Relaxed crystal structures

Ni2Si (Pnma), relaxed in LDA:
{"group": "Pnma", "cell": {"a": 4.872, "b": 3.664, "c": 6.939}, "sites": [["Ni", "4c", 0.0421, 0.25, 0.2074], ["Ni", "4c", 0.1714, 0.25, 0.5604], ["Si", "4c", 0.2085, 0.25, 0.8868]]}
